Relaxed structures: C2/m TaTe2(20-1) on P63/mmc Ru(10-11)

3 cells of TaTe2(20-1) on 8 of Ru(10-11), with [010] along [1-210]; the film is strained by +0.6% and −2.0% in the plane and +0.9% along its normal. The learned potential PET-MAD placed the film on the substrate, for up to three pairs of terminations. DFT then relaxed up to 6 Å on each side of the interface, with the rest of the substrate held and the rest of the film rigid, and the same atoms of each slab alone.

The strained slab of C2/m TaTe2(20-1) alone (18 Ta and 36 Te atoms), relaxed in r2SCAN+rVV10:
54
Lattice="10.7966 0 0 -5.3983 9.7305 0 0 0 24" pbc="T T F"
Te 0.835 1.416 6.626
Te 4.526 1.435 6.608
Te 8.072 1.416 6.593
Te -0.985 4.56 6.596
Te 6.325 4.56 6.599
Te 2.672 4.446 6.817
Te 0.873 7.85 7.149
Te -2.719 7.854 7.128
Te 4.472 7.844 7.164
Ta 2.706 0.696 8.513
Ta 6.328 0.702 8.578
Ta 9.82 0.705 8.582
Ta 0.564 3.498 8.614
Ta 4.79 3.477 8.616
Ta 8.076 3.481 8.622
Ta -0.951 6.273 8.68
Ta 2.652 6.298 8.7
Ta 6.317 6.275 8.677
Te -4.524 8.87 10.045
Te -0.932 8.86 10.054
Te 2.664 8.858 10.101
Te 2.677 2.554 10.379
Te -0.964 2.447 10.613
Te 6.319 2.446 10.614
Te 0.846 5.535 10.609
Te -2.718 5.552 10.63
Te 4.501 5.551 10.588
Te -2.74 7.933 13.431
Te 0.859 7.933 13.431
Te 4.457 7.933 13.431
Te 0.863 1.273 13.476
Te 4.462 1.273 13.476
Te 8.061 1.273 13.476
Te -0.941 4.638 13.976
Te 2.658 4.638 13.976
Te 6.257 4.638 13.976
Ta 2.66 0.287 15.41
Ta 6.259 0.287 15.41
Ta 9.858 0.287 15.41
Ta -0.941 7.225 15.362
Ta 2.658 7.225 15.362
Ta 6.257 7.225 15.362
Ta 0.86 3.058 15.474
Ta 4.459 3.058 15.474
Ta 8.058 3.058 15.474
Te -2.74 5.648 16.896
Te 0.859 5.648 16.896
Te 4.458 5.648 16.896
Te -0.938 2.366 17.41
Te 2.661 2.366 17.41
Te 6.26 2.366 17.41
Te -4.535 9.001 17.353
Te -0.936 9.001 17.353
Te 2.663 9.001 17.353
